Relaxed structures: Fm-3m Pd(111) on P63/mmc GaS(0001)

7 cells of Pd(111) on 4 of GaS(0001), with [12-3] along [11-20]; the film is strained by −1.8% and −1.8% in the plane and +2.0% along its normal. The learned potential PET-MAD placed the film on the substrate, for up to three pairs of terminations. DFT then relaxed up to 6 Å on each side of the interface, with the rest of the substrate held and the rest of the film rigid, and the same atoms of each slab alone.

The interface (Ga24Pd42S24), relaxed in r2SCAN+rVV10:
90
Lattice="7.1568 0 0 -3.5784 6.198 0 0 0 48" pbc="T T F"
S 0 2.069 7.105
S 3.578 2.069 7.105
S -1.789 5.168 7.105
S 1.789 5.168 7.105
Ga 1.789 1.036 8.185
Ga 5.368 1.036 8.185
Ga 0 4.135 8.185
Ga 3.578 4.135 8.185
Ga 1.791 1.032 10.631
Ga 5.37 1.032 10.631
Ga 0.002 4.131 10.631
Ga 3.58 4.131 10.631
S 0 2.066 11.707
S 3.578 2.066 11.707
S -1.789 5.165 11.707
S 1.789 5.165 11.707
S 1.789 1.033 14.858
S 5.368 1.033 14.858
S 0 4.132 14.858
S 3.578 4.132 14.858
Ga 0 2.066 15.932
Ga 3.578 2.066 15.932
Ga -1.789 5.165 15.932
Ga 1.789 5.165 15.932
Ga 0 2.066 18.369
Ga 3.578 2.066 18.369
Ga -1.789 5.165 18.369
Ga 1.789 5.165 18.369
S 1.789 1.033 19.442
S 5.368 1.033 19.442
S 0 4.132 19.442
S 3.578 4.132 19.442
S 0 2.066 22.593
S 3.578 2.066 22.593
S -1.789 5.165 22.593
S 1.789 5.165 22.593
Ga 1.787 1.035 23.669
Ga 5.372 1.034 23.671
Ga -0.002 4.128 23.667
Ga 3.579 4.133 23.652
Ga 1.775 1.044 26.117
Ga 5.404 1.033 26.123
Ga -0.021 4.103 26.115
Ga 3.595 4.136 26.08
S 3.606 2.078 27.205
S 1.785 5.129 27.2
S -1.806 5.18 27.246
S 0.012 2.065 27.32
Pd 3.375 0.063 29.517
Pd 5.942 0.948 29.506
Pd 1.313 1.851 29.46
Pd 3.87 2.693 29.462
Pd -0.722 3.603 29.5
Pd 1.844 4.522 29.47
Pd -2.724 5.371 29.459
Pd 0.319 0.647 31.797
Pd 2.851 1.542 31.794
Pd 5.415 2.42 31.804
Pd 0.823 3.32 31.792
Pd 3.382 4.195 31.756
Pd -1.217 5.075 31.813
Pd 1.334 5.974 31.811
Pd 1.847 0.365 34.087
Pd 4.402 1.249 34.088
Pd -0.197 2.135 34.081
Pd 2.36 3.023 34.072
Pd -2.248 3.905 34.078
Pd 0.314 4.788 34.09
Pd 2.871 5.673 34.077
Pd 3.384 0.07 36.368
Pd 5.94 0.955 36.368
Pd 1.339 1.841 36.368
Pd 3.895 2.726 36.368
Pd -0.706 3.611 36.368
Pd 1.85 4.497 36.368
Pd -2.75 5.382 36.368
Pd 0.318 0.656 38.64
Pd 2.874 1.542 38.64
Pd 5.43 2.427 38.64
Pd 0.829 3.312 38.64
Pd 3.385 4.198 38.64
Pd -1.216 5.083 38.64
Pd 1.34 5.969 38.64
Pd 1.852 0.363 40.939
Pd 4.408 1.249 40.939
Pd -0.193 2.134 40.939
Pd 2.363 3.02 40.939
Pd -2.238 3.905 40.939
Pd 0.318 4.79 40.939
Pd 2.874 5.676 40.939

The strained slab of Fm-3m Pd(111) alone (Pd42), relaxed in r2SCAN+rVV10:
42
Lattice="7.1568 0 0 -3.5784 6.198 0 0 0 25.6" pbc="T T F"
Pd 3.378 0.061 7.074
Pd 5.934 0.947 7.073
Pd 1.333 1.833 7.072
Pd 3.889 2.718 7.072
Pd -0.712 3.603 7.073
Pd 1.844 4.489 7.072
Pd -2.757 5.375 7.072
Pd 0.311 0.652 9.37
Pd 2.866 1.538 9.37
Pd 5.422 2.423 9.37
Pd 0.821 3.308 9.37
Pd 3.377 4.194 9.369
Pd -1.223 5.079 9.371
Pd 1.333 5.964 9.371
Pd 1.847 0.36 11.651
Pd 4.403 1.245 11.652
Pd -0.198 2.13 11.651
Pd 2.358 3.016 11.651
Pd -2.243 3.901 11.651
Pd 0.313 4.786 11.652
Pd 2.869 5.672 11.651
Pd 3.385 0.066 13.933
Pd 5.941 0.951 13.933
Pd 1.34 1.837 13.933
Pd 3.896 2.722 13.933
Pd -0.704 3.607 13.933
Pd 1.852 4.493 13.933
Pd -2.749 5.378 13.933
Pd 0.319 0.652 16.204
Pd 2.875 1.538 16.204
Pd 5.431 2.423 16.204
Pd 0.83 3.308 16.204
Pd 3.386 4.194 16.204
Pd -1.215 5.079 16.204
Pd 1.341 5.965 16.204
Pd 1.853 0.359 18.504
Pd 4.409 1.245 18.504
Pd -0.192 2.13 18.504
Pd 2.364 3.016 18.504
Pd -2.236 3.901 18.504
Pd 0.32 4.787 18.504
Pd 2.876 5.672 18.504
